Relaxed structures: P6/mmm HfB2(10-11) on P-6m2 WC(10-10)

3 cells of HfB2(10-11) on 5 of WC(10-10), with [01-1-1] along [1-21-6]; the film is strained by +2.0% and −2.6% in the plane and +0.3% along its normal. The learned potential PET-MAD placed the film on the substrate, for up to three pairs of terminations. DFT then relaxed up to 6 Å on each side of the interface, with the rest of the substrate held and the rest of the film rigid, and the same atoms of each slab alone.

The interface (36 B, 25 C, 18 Hf and 25 W atoms), relaxed in r2SCAN+rVV10:
104
Lattice="-5.6658 2.9049 0 -2.8329 -5.8098 0 0 0 38.4" pbc="T T F"
W -5.668 -2.905 7.383
W -2.835 -2.905 7.383
W -5.668 0 7.383
W -2.835 0 7.383
W -0.002 0 7.383
C -4.253 -4.358 8.11
C -7.086 -1.453 8.11
C -4.253 -1.453 8.11
C -1.42 -1.453 8.11
C -4.253 1.452 8.11
W -2.834 -4.357 9.814
W -5.667 -1.452 9.814
W -2.834 -1.452 9.814
W -5.667 1.452 9.814
W -2.834 1.452 9.814
C -7.087 -2.905 10.671
C -4.254 -2.905 10.671
C -1.421 -2.905 10.671
C -4.254 0 10.671
C -1.421 0 10.671
W -5.666 -2.905 12.345
W -2.833 -2.905 12.345
W -5.666 0 12.345
W -2.833 0 12.345
W 0 0 12.345
C -4.249 -4.357 13.183
C -7.082 -1.452 13.183
C -4.249 -1.452 13.183
C -1.416 -1.452 13.183
C -4.249 1.452 13.183
W -5.662 -4.351 14.861
W -2.829 -4.358 14.864
W -5.662 -1.45 14.855
W -2.828 -1.448 14.855
W -5.663 1.461 14.859
C -7.08 -2.893 15.713
C -4.247 -2.906 15.696
C -7.07 0.006 15.7
C -4.242 0.003 15.671
C -1.408 0.009 15.711
W -2.841 0.004 17.344
W -5.648 -2.908 17.372
W -2.822 -2.889 17.355
W -5.657 -0.014 17.359
W -5.653 2.894 17.425
C -4.194 -1.459 17.988
C -4.252 1.437 17.987
C -1.439 -1.427 18.178
C -4.249 -4.279 18.28
C -7.022 -1.407 18.261
B -5.021 -3.997 19.73
B -6.161 -0.995 19.657
B -1.323 -1.041 19.735
Hf -2.696 -4.644 20.108
Hf -3.651 -1.798 20.114
Hf -4.61 1.101 20.096
B -5.978 -2.641 20.438
B -2.312 0.242 20.473
B -1.322 -2.629 20.567
B -7.112 -3.013 21.859
B -2.402 -3 21.927
B -3.354 -0.104 21.904
Hf -4.786 -3.829 22.232
Hf -5.735 -0.935 22.226
Hf -1.018 -0.922 22.221
B -2.451 -4.641 22.598
B -3.407 -1.734 22.625
B -4.336 1.176 22.605
B -3.518 -5.009 24.035
B -4.469 -2.1 24.043
B -5.417 0.803 24.029
Hf -6.854 -2.918 24.388
Hf -2.135 -2.917 24.398
Hf -3.08 -0.014 24.396
B -4.524 -3.734 24.748
B -5.469 -0.829 24.748
B -0.747 -0.83 24.748
B -5.599 -4.101 26.182
B -6.544 -1.197 26.182
B -1.822 -1.196 26.182
Hf -3.257 -4.912 26.527
Hf -4.201 -2.007 26.527
Hf -5.146 0.898 26.527
B -6.597 -2.827 26.879
B -1.875 -2.827 26.879
B -2.819 0.078 26.879
B -7.663 -3.192 28.332
B -2.942 -3.192 28.332
B -3.886 -0.287 28.332
Hf -5.342 -4.012 28.635
Hf -6.286 -1.107 28.635
Hf -1.565 -1.107 28.635
B -3.021 -4.832 29.015
B -3.965 -1.927 29.015
B -4.91 0.978 29.015
B -5.068 -2.306 30.552
B -6.012 0.599 30.552
B -1.291 0.599 30.552
Hf -7.45 -3.117 30.772
Hf -2.729 -3.117 30.772
Hf -3.673 -0.212 30.772
B -5.196 -3.962 31.033
B -6.14 -1.057 31.033
B -1.419 -1.057 31.033

The strained slab of P6/mmm HfB2(10-11) alone (36 B and 18 Hf atoms), relaxed in r2SCAN+rVV10:
54
Lattice="-5.6658 2.9049 0 -2.8329 -5.8098 0 0 0 25.6" pbc="T T F"
B -4.834 -3.823 7.196
B -5.778 -0.918 7.195
B -1.056 -0.918 7.196
Hf -2.616 -4.682 7.451
Hf -3.561 -1.777 7.451
Hf -4.505 1.128 7.451
B -5.918 -2.577 7.701
B -6.862 0.327 7.701
B -2.141 0.327 7.701
B -7.025 -2.959 9.211
B -2.304 -2.959 9.211
B -3.248 -0.054 9.211
Hf -4.705 -3.777 9.611
Hf -5.649 -0.872 9.611
Hf -0.928 -0.872 9.611
B -2.377 -4.597 9.913
B -3.322 -1.692 9.913
B -4.266 1.213 9.913
B -3.44 -4.96 11.381
B -4.384 -2.055 11.381
B -5.328 0.85 11.381
Hf -6.784 -2.874 11.725
Hf -2.063 -2.874 11.725
Hf -3.007 0.03 11.725
B -4.446 -3.689 12.085
B -5.39 -0.785 12.085
B -0.669 -0.785 12.085
B -5.521 -4.056 13.519
B -6.465 -1.152 13.519
B -1.744 -1.152 13.519
Hf -3.179 -4.867 13.864
Hf -4.123 -1.962 13.864
Hf -5.067 0.943 13.864
B -6.518 -2.782 14.216
B -1.797 -2.782 14.216
B -2.741 0.122 14.216
B -7.585 -3.147 15.669
B -2.863 -3.147 15.669
B -3.808 -0.242 15.669
Hf -5.263 -3.967 15.972
Hf -6.208 -1.062 15.972
Hf -1.486 -1.062 15.972
B -2.943 -4.787 16.352
B -3.887 -1.882 16.352
B -4.831 1.023 16.352
B -4.045 -5.166 17.889
B -4.99 -2.261 17.889
B -5.934 0.644 17.889
Hf -7.372 -3.072 18.109
Hf -2.65 -3.072 18.109
Hf -3.594 -0.167 18.109
B -5.118 -3.917 18.37
B -6.062 -1.012 18.37
B -1.34 -1.012 18.37
